Relaxed structures from a DFT study of an adlayer of atomic Zn on Ru(0001)

They can include metastable forms and reference structures, such as a clean host or a free molecule. Learned potentials proposed many of the starting structures, and made any amorphous part.

A slab (Ru64Zn14), relaxed in rev-vdW-DF2 with the first 32 atoms held:
78
Lattice="10.8425 0 0 -5.4212 9.3898 0 0 0 22.5" pbc="T T F"
Ru 0 1.565 6
Ru 2.711 1.565 6
Ru 5.421 1.565 6
Ru 8.132 1.565 6
Ru -1.355 3.912 6
Ru 1.355 3.912 6
Ru 4.066 3.912 6
Ru 6.777 3.912 6
Ru -2.711 6.26 6
Ru 0 6.26 6
Ru 2.711 6.26 6
Ru 5.421 6.26 6
Ru -4.066 8.607 6
Ru -1.355 8.607 6
Ru 1.355 8.607 6
Ru 4.066 8.607 6
Ru 1.355 0.783 8.138
Ru 4.066 0.783 8.138
Ru 6.777 0.783 8.138
Ru 9.487 0.783 8.138
Ru 0 3.13 8.138
Ru 2.711 3.13 8.138
Ru 5.421 3.13 8.138
Ru 8.132 3.13 8.138
Ru -1.355 5.477 8.138
Ru 1.355 5.477 8.138
Ru 4.066 5.477 8.138
Ru 6.777 5.477 8.138
Ru -2.711 7.825 8.138
Ru 0 7.825 8.138
Ru 2.711 7.825 8.138
Ru 5.421 7.825 8.138
Ru 0.004 1.561 10.254
Ru 2.715 1.563 10.26
Ru 5.43 1.561 10.255
Ru 8.142 1.561 10.267
Ru -1.347 3.907 10.267
Ru 1.359 3.908 10.261
Ru 4.069 3.907 10.258
Ru 6.783 3.911 10.267
Ru -2.706 6.256 10.254
Ru 0.005 6.258 10.26
Ru 2.719 6.256 10.255
Ru 5.431 6.255 10.267
Ru -4.058 8.602 10.268
Ru -1.352 8.603 10.261
Ru 1.358 8.602 10.258
Ru 4.072 8.606 10.267
Ru 4.08 0.785 12.338
Ru 6.772 0.777 12.347
Ru 5.419 3.12 12.347
Ru 1.369 5.48 12.338
Ru 4.061 5.472 12.347
Ru 2.708 7.815 12.347
Ru 1.341 0.798 12.351
Ru 9.517 0.795 12.365
Ru 0.01 3.099 12.354
Ru 2.709 3.125 12.372
Ru 8.139 3.13 12.364
Ru -1.369 5.493 12.351
Ru 6.807 5.489 12.365
Ru -2.701 7.794 12.354
Ru -0.002 7.82 12.372
Ru 5.428 7.825 12.364
Zn 2.687 1.55 14.522
Zn 5.416 1.561 14.542
Zn 8.163 1.563 14.519
Zn -1.355 3.911 14.499
Zn 1.327 3.9 14.522
Zn 6.79 3.938 14.52
Zn -0.024 6.245 14.522
Zn 2.705 6.256 14.542
Zn 5.453 6.258 14.519
Zn -4.066 8.605 14.499
Zn -1.383 8.595 14.522
Zn 4.079 8.633 14.52
Zn 4.079 3.919 14.555
Zn 1.368 8.614 14.555

A slab (Ru64Zn14), relaxed in rev-vdW-DF2 with the first 32 atoms held:
78
Lattice="10.8425 0 0 -5.4212 9.3898 0 0 0 22.5" pbc="T T F"
Ru 0 1.565 6
Ru 2.711 1.565 6
Ru 5.421 1.565 6
Ru 8.132 1.565 6
Ru -1.355 3.912 6
Ru 1.355 3.912 6
Ru 4.066 3.912 6
Ru 6.777 3.912 6
Ru -2.711 6.26 6
Ru 0 6.26 6
Ru 2.711 6.26 6
Ru 5.421 6.26 6
Ru -4.066 8.607 6
Ru -1.355 8.607 6
Ru 1.355 8.607 6
Ru 4.066 8.607 6
Ru 1.355 0.783 8.138
Ru 4.066 0.783 8.138
Ru 6.777 0.783 8.138
Ru 9.487 0.783 8.138
Ru 0 3.13 8.138
Ru 2.711 3.13 8.138
Ru 5.421 3.13 8.138
Ru 8.132 3.13 8.138
Ru -1.355 5.477 8.138
Ru 1.355 5.477 8.138
Ru 4.066 5.477 8.138
Ru 6.777 5.477 8.138
Ru -2.711 7.825 8.138
Ru 0 7.825 8.138
Ru 2.711 7.825 8.138
Ru 5.421 7.825 8.138
Ru -1.351 3.91 10.247
Ru 0.005 1.56 10.261
Ru 2.719 1.56 10.269
Ru 5.428 1.56 10.27
Ru 8.139 1.561 10.262
Ru 1.362 3.911 10.261
Ru 4.073 3.908 10.259
Ru 6.782 3.909 10.261
Ru -2.705 6.256 10.261
Ru 0.007 6.255 10.262
Ru 2.713 6.255 10.258
Ru 5.431 6.254 10.256
Ru -4.059 8.604 10.259
Ru -1.348 8.604 10.27
Ru 1.363 8.603 10.262
Ru 4.072 8.607 10.258
Ru -0.002 3.131 12.345
Ru 8.142 3.133 12.346
Ru -1.353 5.467 12.346
Ru 4.07 5.483 12.346
Ru 5.419 7.818 12.347
Ru 1.356 0.781 12.357
Ru 4.071 0.78 12.366
Ru 6.785 0.781 12.357
Ru 9.491 0.767 12.358
Ru 2.712 3.131 12.357
Ru 5.429 3.13 12.357
Ru 1.371 5.482 12.358
Ru 6.772 5.48 12.359
Ru -2.707 7.817 12.357
Ru 0.006 7.819 12.357
Ru 2.727 7.816 12.352
Zn 4.101 7.019 14.448
Zn -0.018 1.541 14.52
Zn 8.149 1.542 14.522
Zn 1.367 3.939 14.52
Zn 6.758 3.945 14.526
Zn 4.062 4.007 14.499
Zn -2.748 6.26 14.526
Zn 0.028 6.257 14.522
Zn -4.149 8.564 14.499
Zn 1.428 8.566 14.497
Zn 2.701 1.571 14.55
Zn 5.426 1.575 14.554
Zn -1.357 3.913 14.553
Zn -1.361 8.598 14.554

A slab (Ru64Zn16), relaxed in rev-vdW-DF2 with the first 32 atoms held:
80
Lattice="10.8425 0 0 -5.4212 9.3898 0 0 0 22.5" pbc="T T F"
Ru 0 1.565 6
Ru 2.711 1.565 6
Ru 5.421 1.565 6
Ru 8.132 1.565 6
Ru -1.355 3.912 6
Ru 1.355 3.912 6
Ru 4.066 3.912 6
Ru 6.777 3.912 6
Ru -2.711 6.26 6
Ru 0 6.26 6
Ru 2.711 6.26 6
Ru 5.421 6.26 6
Ru -4.066 8.607 6
Ru -1.355 8.607 6
Ru 1.355 8.607 6
Ru 4.066 8.607 6
Ru 1.355 0.783 8.138
Ru 4.066 0.783 8.138
Ru 6.777 0.783 8.138
Ru 9.487 0.783 8.138
Ru 0 3.13 8.138
Ru 2.711 3.13 8.138
Ru 5.421 3.13 8.138
Ru 8.132 3.13 8.138
Ru -1.355 5.477 8.138
Ru 1.355 5.477 8.138
Ru 4.066 5.477 8.138
Ru 6.777 5.477 8.138
Ru -2.711 7.825 8.138
Ru 0 7.825 8.138
Ru 2.711 7.825 8.138
Ru 5.421 7.825 8.138
Ru 0.006 1.56 10.26
Ru 2.716 1.56 10.26
Ru 5.427 1.56 10.26
Ru 8.138 1.56 10.26
Ru -1.35 3.908 10.26
Ru 1.361 3.908 10.26
Ru 4.072 3.908 10.26
Ru 6.782 3.908 10.26
Ru -2.705 6.255 10.26
Ru 0.006 6.255 10.26
Ru 2.716 6.255 10.26
Ru 5.427 6.255 10.26
Ru -4.06 8.602 10.26
Ru -1.35 8.602 10.26
Ru 1.361 8.602 10.26
Ru 4.072 8.602 10.26
Ru 1.36 0.779 12.357
Ru 4.071 0.779 12.358
Ru 6.781 0.779 12.358
Ru 9.492 0.779 12.358
Ru 0.005 3.126 12.358
Ru 2.716 3.126 12.358
Ru 5.426 3.126 12.358
Ru 8.137 3.126 12.358
Ru -1.351 5.474 12.358
Ru 1.36 5.474 12.358
Ru 4.071 5.474 12.358
Ru 6.781 5.474 12.358
Ru -2.706 7.821 12.358
Ru 0.005 7.821 12.358
Ru 2.715 7.821 12.358
Ru 5.426 7.821 12.358
Zn 0.001 1.563 14.554
Zn 2.712 1.563 14.553
Zn 5.423 1.564 14.554
Zn 8.134 1.563 14.555
Zn -1.354 3.911 14.555
Zn 1.356 3.911 14.554
Zn 4.068 3.911 14.553
Zn 6.778 3.911 14.554
Zn -2.709 6.258 14.554
Zn 0.002 6.258 14.555
Zn 2.712 6.258 14.554
Zn 5.423 6.259 14.554
Zn -4.064 8.606 14.554
Zn -1.354 8.605 14.554
Zn 1.357 8.606 14.554
Zn 4.067 8.606 14.554

A slab (Ru64Zn16), relaxed in rev-vdW-DF2 with the first 32 atoms held:
80
Lattice="10.8425 0 0 -5.4212 9.3898 0 0 0 22.5" pbc="T T F"
Ru 0 1.565 6
Ru 2.711 1.565 6
Ru 5.421 1.565 6
Ru 8.132 1.565 6
Ru -1.355 3.912 6
Ru 1.355 3.912 6
Ru 4.066 3.912 6
Ru 6.777 3.912 6
Ru -2.711 6.26 6
Ru 0 6.26 6
Ru 2.711 6.26 6
Ru 5.421 6.26 6
Ru -4.066 8.607 6
Ru -1.355 8.607 6
Ru 1.355 8.607 6
Ru 4.066 8.607 6
Ru 1.355 0.783 8.138
Ru 4.066 0.783 8.138
Ru 6.777 0.783 8.138
Ru 9.487 0.783 8.138
Ru 0 3.13 8.138
Ru 2.711 3.13 8.138
Ru 5.421 3.13 8.138
Ru 8.132 3.13 8.138
Ru -1.355 5.477 8.138
Ru 1.355 5.477 8.138
Ru 4.066 5.477 8.138
Ru 6.777 5.477 8.138
Ru -2.711 7.825 8.138
Ru 0 7.825 8.138
Ru 2.711 7.825 8.138
Ru 5.421 7.825 8.138
Ru 0.008 1.559 10.256
Ru 2.718 1.559 10.256
Ru 5.429 1.559 10.256
Ru 8.14 1.559 10.256
Ru -1.347 3.906 10.256
Ru 1.363 3.906 10.256
Ru 4.074 3.906 10.256
Ru 6.784 3.906 10.256
Ru -2.703 6.254 10.256
Ru 0.008 6.254 10.256
Ru 2.718 6.254 10.256
Ru 5.429 6.254 10.256
Ru -4.058 8.601 10.256
Ru -1.348 8.601 10.256
Ru 1.363 8.601 10.256
Ru 4.074 8.601 10.256
Ru 1.36 0.779 12.36
Ru 4.07 0.779 12.36
Ru 6.781 0.779 12.359
Ru 9.491 0.779 12.36
Ru 0.004 3.127 12.36
Ru 2.715 3.127 12.36
Ru 5.426 3.127 12.359
Ru 8.136 3.127 12.359
Ru -1.351 5.474 12.36
Ru 1.36 5.474 12.36
Ru 4.07 5.474 12.36
Ru 6.781 5.474 12.36
Ru -2.706 7.822 12.36
Ru 0.004 7.822 12.36
Ru 2.715 7.822 12.36
Ru 5.426 7.821 12.36
Zn -1.347 2.342 14.559
Zn 1.363 2.342 14.559
Zn 4.073 2.341 14.557
Zn 6.784 2.342 14.558
Zn -2.702 4.689 14.559
Zn 0.008 4.689 14.559
Zn 2.718 4.689 14.559
Zn 5.429 4.691 14.557
Zn -4.058 7.037 14.559
Zn -1.347 7.036 14.559
Zn 1.363 7.036 14.559
Zn 4.073 7.038 14.559
Zn -5.413 9.384 14.559
Zn -2.703 9.384 14.559
Zn 0.008 9.384 14.559
Zn 2.719 9.384 14.559
